Relaxed structures: P-3m1 ZrTe2(0001) on I4/mmm NbPd3(101)

10 cells of ZrTe2(0001) on 8 of NbPd3(101), with [14-50] along [15-1]; the film is strained by +3.7% and −3.0% in the plane and −0.3% along its normal. The learned potential PET-MAD placed the film on the substrate, for up to three pairs of terminations. DFT then relaxed up to 6 Å on each side of the interface, with the rest of the substrate held and the rest of the film rigid, and the same atoms of each slab alone.

The interface (32 Nb, 96 Pd, 40 Te and 20 Zr atoms), relaxed in r2SCAN+rVV10:
188
Lattice="9.7408 -4.4471 0 1.9482 13.3413 0 0 0 38.4" pbc="T T F"
Pd 1.945 0.257 6.786
Pd 5.841 0.257 6.786
Pd 9.738 0.257 6.786
Pd 3.893 4.704 6.786
Pd 7.79 4.704 6.786
Pd 1.945 9.151 6.786
Pd 5.841 9.151 6.786
Pd 9.738 9.151 6.786
Pd 3.895 -1.514 7.531
Pd 7.791 -1.514 7.531
Pd 1.946 2.933 7.531
Pd 5.843 2.934 7.531
Pd 9.739 2.933 7.531
Pd 3.895 7.381 7.531
Pd 7.791 7.381 7.531
Pd 1.946 11.828 7.531
Pd 9.739 -3.294 8.426
Pd 3.895 1.153 8.426
Pd 7.791 1.153 8.426
Pd 1.947 5.6 8.426
Pd 5.843 5.6 8.426
Pd 9.739 5.6 8.426
Pd 3.895 10.047 8.426
Pd 7.791 10.047 8.426
Nb 1.946 -0.667 9.164
Nb 5.842 -0.667 9.164
Nb 9.738 -0.667 9.164
Nb 3.894 3.78 9.164
Nb 7.79 3.78 9.164
Nb 1.946 8.227 9.164
Nb 5.842 8.227 9.164
Nb 9.738 8.227 9.164
Pd 7.791 -2.473 10.165
Pd 1.947 1.974 10.165
Pd 5.843 1.974 10.165
Pd 9.739 1.974 10.165
Pd 3.895 6.421 10.165
Pd 7.791 6.421 10.165
Pd 1.947 10.868 10.165
Pd 5.843 10.868 10.165
Pd 9.738 -4.257 11.012
Pd 3.894 0.19 11.012
Pd 7.79 0.19 11.012
Pd 1.946 4.637 11.012
Pd 5.842 4.637 11.012
Pd 9.738 4.637 11.012
Pd 3.894 9.084 11.012
Pd 7.79 9.084 11.012
Pd 5.844 -1.617 11.864
Pd 9.741 -1.617 11.864
Pd 3.896 2.83 11.864
Pd 7.793 2.83 11.864
Pd 1.948 7.277 11.864
Pd 5.844 7.277 11.864
Pd 9.741 7.277 11.864
Pd 3.896 11.724 11.864
Nb 7.793 -3.414 12.739
Nb 1.948 1.033 12.739
Nb 5.844 1.033 12.739
Nb 9.741 1.033 12.739
Nb 3.896 5.481 12.739
Nb 7.793 5.481 12.739
Nb 1.948 9.928 12.739
Nb 5.844 9.928 12.739
Pd 3.896 -0.763 13.615
Pd 7.793 -0.763 13.615
Pd 1.948 3.684 13.615
Pd 5.844 3.684 13.615
Pd 9.741 3.684 13.615
Pd 3.896 8.131 13.615
Pd 7.793 8.131 13.615
Pd 1.948 12.578 13.615
Pd 5.824 -2.559 14.497
Pd 9.72 -2.563 14.479
Pd 3.893 1.889 14.457
Pd 7.801 1.891 14.465
Pd 1.954 6.34 14.475
Pd 5.868 6.34 14.483
Pd 9.737 6.347 14.502
Pd 3.89 10.777 14.5
Pd 5.843 0.092 15.346
Pd 3.927 4.542 15.325
Pd 1.95 8.992 15.342
Pd 1.941 0.084 15.358
Pd 9.736 0.075 15.365
Pd 7.814 4.548 15.36
Pd 5.821 8.981 15.39
Pd 9.706 8.983 15.383
Nb 1.928 2.739 16.182
Nb 5.894 2.739 16.184
Nb 9.762 2.734 16.204
Nb 3.95 7.147 16.188
Nb 3.823 -1.699 16.289
Nb 7.753 -1.738 16.26
Nb 7.799 7.215 16.31
Nb 1.939 11.626 16.265
Pd 3.894 0.965 17.042
Pd 9.734 -3.538 17.064
Pd 7.804 0.896 17.073
Pd 1.986 5.32 17.057
Pd 5.901 5.406 17.121
Pd 9.75 5.397 17.118
Pd 7.71 9.841 17.138
Pd 3.841 9.907 17.158
Pd 3.993 3.605 17.905
Pd 2.059 7.957 17.87
Pd 5.729 -0.852 17.986
Pd 7.859 3.535 17.982
Pd 9.639 -1.026 18.068
Pd 1.9 -0.828 18.141
Pd 5.643 8.077 18.131
Pd 9.743 8.14 18.149
Pd 9.856 1.655 18.784
Pd 5.892 1.792 18.794
Pd 2.038 1.874 18.775
Pd 3.963 6.13 18.907
Pd 7.861 6.159 18.889
Pd 1.85 10.748 18.855
Pd 5.781 10.758 18.906
Pd 7.514 -2.548 18.957
Nb 2.06 4.344 19.606
Nb 7.586 8.707 19.605
Nb 9.679 -3.624 19.719
Nb 7.834 0.221 19.684
Nb 3.945 0.333 19.687
Nb 10.019 4.061 19.683
Nb 5.979 4.262 19.691
Nb 3.412 8.981 19.999
Te 8.155 2.636 21.29
Te 4.089 2.953 21.323
Te 2.724 6.573 21.273
Te 9.826 -1.047 21.397
Te 5.57 9.877 21.442
Te 11.04 5.992 21.454
Te 6.977 6.317 21.451
Te 5.856 -0.56 21.596
Te 1.836 -0.161 21.575
Te 9.458 9.33 21.594
Zr 10.558 3.568 23.007
Zr 6.317 4.052 23.137
Zr 4.784 7.549 23.105
Zr 2.32 4.476 23.194
Zr 7.986 0.494 23.279
Zr 3.501 10.786 23.284
Zr 9.697 -3.259 23.372
Zr 3.954 0.849 23.354
Zr 9.137 6.978 23.403
Zr 7.536 10.514 23.469
Te 10.185 1.321 24.907
Te 8.611 4.668 24.916
Te 4.47 5.261 24.93
Te 7.789 -1.814 25.037
Te 6.114 1.8 25.014
Te 2.06 2.213 25.047
Te 7.048 8.197 24.984
Te 2.924 8.644 24.993
Te 3.642 -1.441 25.064
Te 11.338 7.812 25.058
Te 9.869 -1.066 28.21
Te 5.778 -0.621 28.21
Te 1.687 -0.177 28.21
Te 8.31 2.492 28.21
Te 4.219 2.936 28.21
Te 10.843 5.605 28.21
Te 6.752 6.049 28.21
Te 2.661 6.494 28.21
Te 9.284 9.162 28.21
Te 5.193 9.607 28.21
Zr 9.516 -3.333 29.965
Zr 7.958 0.225 29.965
Zr 3.867 0.669 29.965
Zr 10.49 3.338 29.965
Zr 6.399 3.782 29.965
Zr 2.308 4.227 29.965
Zr 8.932 6.895 29.965
Zr 4.841 7.34 29.965
Zr 7.373 10.453 29.965
Zr 3.282 10.898 29.965
Te 7.611 -2.022 31.728
Te 3.52 -1.578 31.728
Te 10.144 1.091 31.728
Te 6.052 1.535 31.728
Te 1.961 1.98 31.728
Te 8.585 4.648 31.728
Te 4.494 5.093 31.728
Te 11.118 7.761 31.728
Te 7.027 8.206 31.728
Te 2.935 8.651 31.728

The strained slab of P-3m1 ZrTe2(0001) alone (40 Te and 20 Zr atoms), relaxed in r2SCAN+rVV10:
60
Lattice="9.7408 -4.4471 0 1.9482 13.3413 0 0 0 24" pbc="T T F"
Te 9.941 -1.111 6.861
Te 5.849 -0.667 6.862
Te 1.758 -0.221 6.862
Te 8.381 2.447 6.862
Te 4.291 2.891 6.862
Te 10.913 5.559 6.86
Te 6.823 6.004 6.861
Te 2.732 6.449 6.861
Te 9.356 9.118 6.862
Te 5.265 9.563 6.862
Zr 9.592 -3.377 8.622
Zr 8.037 0.184 8.622
Zr 3.943 0.631 8.623
Zr 10.565 3.301 8.62
Zr 6.474 3.742 8.622
Zr 2.382 4.187 8.621
Zr 9.003 6.858 8.622
Zr 4.915 7.3 8.62
Zr 7.45 10.416 8.624
Zr 3.358 10.856 8.62
Te 7.686 -2.061 10.381
Te 3.594 -1.618 10.38
Te 10.218 1.051 10.38
Te 6.127 1.497 10.381
Te 2.035 1.941 10.379
Te 8.66 4.609 10.38
Te 4.567 5.055 10.379
Te 11.192 7.722 10.38
Te 7.1 8.167 10.38
Te 3.009 8.611 10.38
Te 9.876 -1.215 13.622
Te 5.785 -0.771 13.622
Te 1.694 -0.326 13.622
Te 8.317 2.342 13.622
Te 4.226 2.787 13.622
Te 10.85 5.455 13.622
Te 6.759 5.9 13.622
Te 2.668 6.345 13.622
Te 9.291 9.013 13.622
Te 5.2 9.458 13.622
Zr 9.523 -3.482 15.377
Zr 7.965 0.075 15.377
Zr 3.873 0.52 15.377
Zr 10.497 3.188 15.377
Zr 6.406 3.633 15.377
Zr 2.315 4.078 15.377
Zr 8.939 6.746 15.377
Zr 4.848 7.191 15.377
Zr 7.38 10.304 15.377
Zr 3.289 10.748 15.377
Te 7.618 -2.172 17.14
Te 10.151 0.941 17.14
Te 6.059 1.386 17.14
Te 1.968 1.831 17.14
Te 8.592 4.499 17.14
Te 4.501 4.944 17.14
Te 11.125 7.612 17.14
Te 7.033 8.057 17.14
Te 2.942 8.501 17.14
Te 5.475 11.614 17.14

The interface (32 Nb, 96 Pd, 40 Te and 20 Zr atoms), relaxed in r2SCAN+rVV10:
188
Lattice="9.7408 -4.4471 0 1.9482 13.3413 0 0 0 38.4" pbc="T T F"
Pd 3.893 -1.488 6.715
Pd 7.79 -1.488 6.715
Pd 1.945 2.959 6.715
Pd 5.842 2.959 6.715
Pd 9.738 2.959 6.715
Pd 3.893 7.406 6.715
Pd 7.79 7.406 6.715
Pd 1.945 11.853 6.715
Pd 9.74 -3.327 7.572
Pd 3.896 1.12 7.572
Pd 7.792 1.12 7.572
Pd 1.947 5.567 7.572
Pd 5.844 5.567 7.572
Pd 9.74 5.567 7.572
Pd 3.895 10.014 7.572
Pd 7.792 10.014 7.572
Nb 1.951 -0.648 8.334
Nb 5.847 -0.648 8.334
Nb 9.743 -0.648 8.334
Nb 3.899 3.799 8.334
Nb 7.795 3.799 8.334
Nb 1.951 8.246 8.334
Nb 5.847 8.246 8.334
Nb 9.743 8.246 8.334
Pd 7.792 -2.469 9.304
Pd 1.947 1.978 9.304
Pd 5.844 1.978 9.304
Pd 9.74 1.978 9.304
Pd 3.896 6.425 9.304
Pd 7.792 6.425 9.304
Pd 1.947 10.872 9.304
Pd 5.844 10.872 9.304
Pd 9.738 -4.25 10.155
Pd 3.894 0.197 10.155
Pd 7.79 0.197 10.155
Pd 1.945 4.644 10.155
Pd 5.842 4.644 10.155
Pd 9.738 4.644 10.155
Pd 3.894 9.091 10.155
Pd 7.79 9.091 10.155
Pd 5.845 -1.595 10.999
Pd 9.741 -1.595 10.999
Pd 3.896 2.852 10.999
Pd 7.793 2.852 10.999
Pd 1.948 7.299 10.999
Pd 5.845 7.299 10.999
Pd 9.741 7.299 10.999
Pd 3.896 11.746 10.999
Nb 7.793 -3.414 11.872
Nb 1.948 1.033 11.872
Nb 5.844 1.033 11.872
Nb 9.741 1.033 11.872
Nb 3.896 5.481 11.872
Nb 7.793 5.481 11.872
Nb 1.948 9.928 11.872
Nb 5.844 9.928 11.872
Pd 3.896 -0.763 12.748
Pd 7.793 -0.763 12.748
Pd 1.948 3.684 12.748
Pd 5.844 3.684 12.748
Pd 9.741 3.684 12.748
Pd 3.896 8.131 12.748
Pd 7.793 8.131 12.748
Pd 1.948 12.578 12.748
Pd 5.844 -2.56 13.623
Pd 9.741 -2.56 13.623
Pd 3.896 1.887 13.623
Pd 7.793 1.887 13.623
Pd 1.948 6.334 13.623
Pd 5.844 6.334 13.623
Pd 9.741 6.334 13.623
Pd 3.896 10.781 13.623
Pd 1.945 0.086 14.501
Pd 5.845 0.081 14.506
Pd 9.749 0.077 14.512
Pd 3.905 4.518 14.515
Pd 7.785 4.519 14.513
Pd 1.939 8.975 14.494
Pd 5.838 8.979 14.487
Pd 9.735 8.98 14.492
Nb 3.89 -1.713 15.328
Nb 7.795 -1.711 15.336
Nb 3.893 7.163 15.348
Nb 7.773 7.165 15.337
Nb 1.933 11.619 15.326
Nb 1.956 2.738 15.352
Nb 5.85 2.734 15.362
Nb 9.734 2.727 15.357
Pd 9.735 -3.504 16.216
Pd 3.897 0.941 16.226
Pd 7.798 0.924 16.23
Pd 3.878 9.831 16.216
Pd 7.78 9.838 16.207
Pd 1.971 5.359 16.252
Pd 5.842 5.358 16.284
Pd 9.711 5.366 16.255
Pd 1.937 8.024 17.113
Pd 5.823 8.016 17.104
Pd 9.718 7.997 17.109
Pd 3.886 12.441 17.137
Pd 5.854 -0.891 17.169
Pd 9.775 -0.885 17.192
Pd 3.934 3.575 17.206
Pd 7.785 3.569 17.188
Pd 7.78 -2.688 18.02
Pd 1.954 1.748 18.027
Pd 5.865 1.744 18.015
Pd 9.766 1.757 17.961
Pd 3.898 6.235 18.027
Pd 7.748 6.236 18.049
Pd 1.902 10.668 18.021
Pd 5.817 10.659 18.017
Nb 3.884 -0.063 18.706
Nb 7.811 -0.065 18.748
Nb 3.857 8.945 18.735
Nb 7.782 8.912 18.689
Nb 11.67 8.867 18.687
Nb 2.002 4.415 18.834
Nb 9.682 4.486 18.822
Nb 5.823 4.477 18.973
Pd 3.963 2.518 19.741
Pd 7.926 2.508 19.716
Pd 1.932 7.175 19.663
Pd 9.683 7.239 19.73
Pd 5.793 7.329 19.716
Pd 9.735 -1.864 19.777
Pd 5.781 -1.822 19.807
Pd 3.818 11.592 19.776
Te 11.327 8.718 21.441
Te 7.243 9.093 21.429
Te 7.755 -0.946 21.477
Te 3.704 -0.558 21.456
Te 2.043 3.078 21.509
Te 8.742 5.388 21.492
Te 4.586 5.813 21.525
Te 3.11 9.438 21.451
Te 10.151 1.974 21.619
Te 6.055 2.574 21.551
Zr 5.566 -1.945 23.248
Zr 9.176 7.749 23.199
Zr 5.084 8.148 23.214
Zr 3.481 11.794 23.21
Zr 9.625 -2.356 23.284
Zr 3.906 1.68 23.335
Zr 7.947 1.259 23.387
Zr 10.644 4.217 23.386
Zr 6.496 4.709 23.447
Zr 2.377 5.191 23.45
Te 5.364 10.484 24.949
Te 7.461 -3.286 24.959
Te 5.816 0.283 25.049
Te 1.763 0.717 25.001
Te 11.069 6.543 25.011
Te 7.016 7.017 25.035
Te 9.906 -0.136 25.084
Te 2.919 7.47 25.069
Te 8.473 3.454 25.151
Te 4.312 3.868 25.158
Te 7.827 -0.996 28.239
Te 3.736 -0.551 28.239
Te 10.36 2.117 28.239
Te 6.269 2.562 28.239
Te 2.178 3.006 28.239
Te 8.802 5.675 28.239
Te 4.71 6.119 28.239
Te 11.334 8.787 28.239
Te 7.243 9.232 28.239
Te 3.152 9.677 28.239
Zr 9.739 -2.287 29.994
Zr 5.647 -1.842 29.994
Zr 8.18 1.271 29.994
Zr 4.089 1.715 29.994
Zr 10.713 4.384 29.994
Zr 6.622 4.828 29.994
Zr 2.53 5.273 29.994
Zr 9.154 7.941 29.994
Zr 5.063 8.386 29.994
Zr 3.505 11.944 29.994
Te 7.553 -3.153 31.757
Te 10.085 -0.04 31.757
Te 5.994 0.405 31.757
Te 1.903 0.85 31.757
Te 8.527 3.518 31.757
Te 4.436 3.963 31.757
Te 11.059 6.631 31.757
Te 6.968 7.076 31.757
Te 2.877 7.52 31.757
Te 5.41 10.633 31.757

The interface (32 Nb, 96 Pd, 40 Te and 20 Zr atoms), relaxed in r2SCAN+rVV10:
188
Lattice="9.7408 -4.4471 0 1.9482 13.3413 0 0 0 38.4" pbc="T T F"
Pd 3.894 -0.721 6.715
Pd 7.79 -0.721 6.715
Pd 1.945 3.726 6.715
Pd 5.842 3.726 6.715
Pd 9.738 3.726 6.715
Pd 3.894 8.173 6.715
Pd 7.79 8.173 6.715
Pd 1.945 12.62 6.715
Nb 5.84 -2.327 7.683
Nb 9.736 -2.327 7.683
Nb 3.892 2.12 7.683
Nb 7.788 2.12 7.683
Nb 1.944 6.567 7.683
Nb 5.84 6.567 7.683
Nb 9.736 6.567 7.683
Nb 3.892 11.014 7.683
Pd 1.946 0.327 8.322
Pd 5.843 0.327 8.322
Pd 9.739 0.327 8.322
Pd 3.894 4.774 8.322
Pd 7.791 4.774 8.322
Pd 1.946 9.221 8.322
Pd 5.843 9.221 8.322
Pd 9.739 9.221 8.322
Pd 3.893 -1.502 9.305
Pd 7.789 -1.502 9.305
Pd 1.945 2.945 9.305
Pd 5.841 2.945 9.305
Pd 9.737 2.945 9.305
Pd 3.893 7.392 9.305
Pd 7.789 7.392 9.305
Pd 1.945 11.839 9.305
Pd 9.74 -3.315 10.164
Pd 3.896 1.132 10.164
Pd 7.792 1.132 10.164
Pd 1.948 5.579 10.164
Pd 5.844 5.579 10.164
Pd 9.74 5.579 10.164
Pd 3.896 10.026 10.164
Pd 7.792 10.026 10.164
Nb 1.948 -0.66 11.074
Nb 5.844 -0.66 11.074
Nb 9.74 -0.66 11.074
Nb 3.896 3.787 11.074
Nb 7.792 3.787 11.074
Nb 1.948 8.234 11.074
Nb 5.844 8.234 11.074
Nb 9.74 8.234 11.074
Pd 7.793 -2.47 11.903
Pd 1.948 1.977 11.903
Pd 5.844 1.977 11.903
Pd 9.741 1.977 11.903
Pd 3.896 6.424 11.903
Pd 7.793 6.424 11.903
Pd 1.948 10.871 11.903
Pd 5.844 10.871 11.903
Pd 9.741 -4.267 12.779
Pd 3.896 0.18 12.779
Pd 7.793 0.18 12.779
Pd 1.948 4.627 12.779
Pd 5.844 4.627 12.779
Pd 9.741 4.627 12.779
Pd 3.896 9.074 12.779
Pd 7.793 9.074 12.779
Pd 5.844 -1.617 13.655
Pd 9.741 -1.617 13.655
Pd 3.896 2.83 13.655
Pd 7.793 2.83 13.655
Pd 1.948 7.277 13.655
Pd 5.844 7.277 13.655
Pd 9.741 7.277 13.655
Pd 3.896 11.724 13.655
Nb 7.786 -3.426 14.53
Nb 1.939 1.026 14.519
Nb 5.839 1.032 14.515
Nb 9.74 1.033 14.522
Nb 3.897 5.478 14.535
Nb 7.793 5.473 14.544
Nb 1.948 9.914 14.543
Nb 5.843 9.912 14.539
Pd 3.884 -0.795 15.404
Pd 7.78 -0.789 15.399
Pd 1.939 3.663 15.404
Pd 5.842 3.664 15.414
Pd 9.747 3.661 15.421
Pd 3.906 8.099 15.425
Pd 7.795 8.093 15.421
Pd 1.941 12.54 15.414
Pd 5.833 -2.604 16.25
Pd 9.716 -2.594 16.23
Pd 3.871 1.862 16.216
Pd 7.78 1.865 16.225
Pd 1.954 6.305 16.253
Pd 5.862 6.292 16.275
Pd 9.762 6.285 16.279
Pd 3.905 10.73 16.267
Pd 1.919 0.083 17.102
Pd 5.817 0.084 17.086
Pd 9.719 0.077 17.097
Pd 3.885 4.515 17.126
Pd 9.726 8.974 17.134
Pd 7.802 4.512 17.152
Pd 1.969 8.959 17.163
Pd 5.858 8.96 17.161
Nb 3.901 -1.694 18.008
Nb 7.757 -1.682 17.991
Nb 1.898 2.76 17.989
Nb 5.805 2.756 18.005
Nb 9.732 2.756 18.03
Nb 3.925 7.193 18.049
Nb 7.854 7.174 18.036
Nb 1.999 11.623 18.03
Pd 9.721 -3.414 18.842
Pd 3.874 1.013 18.78
Pd 7.766 0.984 18.764
Pd 1.911 5.393 18.797
Pd 5.819 5.357 18.845
Pd 9.751 5.37 18.888
Pd 3.919 9.877 18.904
Pd 7.779 9.939 18.901
Pd 2.01 -0.773 19.709
Pd 5.826 -0.752 19.723
Pd 5.991 7.933 19.723
Pd 9.858 8.032 19.704
Pd 9.644 -0.819 19.761
Pd 3.767 3.542 19.809
Pd 7.727 3.479 19.811
Pd 1.997 7.916 19.762
Te 8.926 -2.8 21.385
Te 7.411 0.933 21.351
Te 3.31 1.297 21.351
Te 5.755 4.571 21.43
Te 1.728 4.965 21.385
Te 9.781 4.167 21.477
Te 4.069 8.116 21.538
Te 6.741 10.942 21.455
Te 2.525 11.436 21.538
Te 8.132 7.531 21.592
Zr 9.304 -0.426 23.145
Zr 5.265 -0.002 23.128
Zr 1.154 0.439 23.181
Zr 7.629 3.158 23.222
Zr 3.585 3.594 23.191
Zr 5.948 6.735 23.329
Zr 1.912 7.173 23.251
Zr 8.688 9.805 23.304
Zr 10.078 6.278 23.409
Zr 4.514 10.294 23.377
Te 7.136 -1.23 24.943
Te 5.478 2.255 24.924
Te 1.43 2.724 24.927
Te 3.073 -0.747 24.96
Te 9.52 1.807 24.955
Te 7.897 5.383 25.041
Te 3.811 5.814 25.008
Te 10.641 8.584 25.002
Te 6.466 9.008 25.033
Te 2.316 9.415 25.046
Te 8.944 -2.554 28.174
Te 4.853 -2.109 28.174
Te 7.386 1.004 28.174
Te 3.295 1.448 28.174
Te 9.918 4.117 28.174
Te 5.827 4.561 28.174
Te 1.736 5.006 28.174
Te 8.36 7.674 28.174
Te 4.269 8.119 28.174
Te 2.71 11.677 28.174
Zr 9.297 -0.287 29.929
Zr 5.206 0.158 29.929
Zr 1.114 0.602 29.929
Zr 7.738 3.271 29.929
Zr 3.647 3.715 29.929
Zr 10.271 6.384 29.929
Zr 6.18 6.828 29.929
Zr 2.089 7.273 29.929
Zr 8.712 9.941 29.929
Zr 4.621 10.386 29.929
Te 7.111 -1.153 31.692
Te 3.02 -0.708 31.692
Te 9.643 1.96 31.692
Te 5.552 2.405 31.692
Te 1.461 2.849 31.692
Te 8.085 5.518 31.692
Te 3.994 5.962 31.692
Te 10.618 8.631 31.692
Te 6.526 9.075 31.692
Te 2.435 9.52 31.692
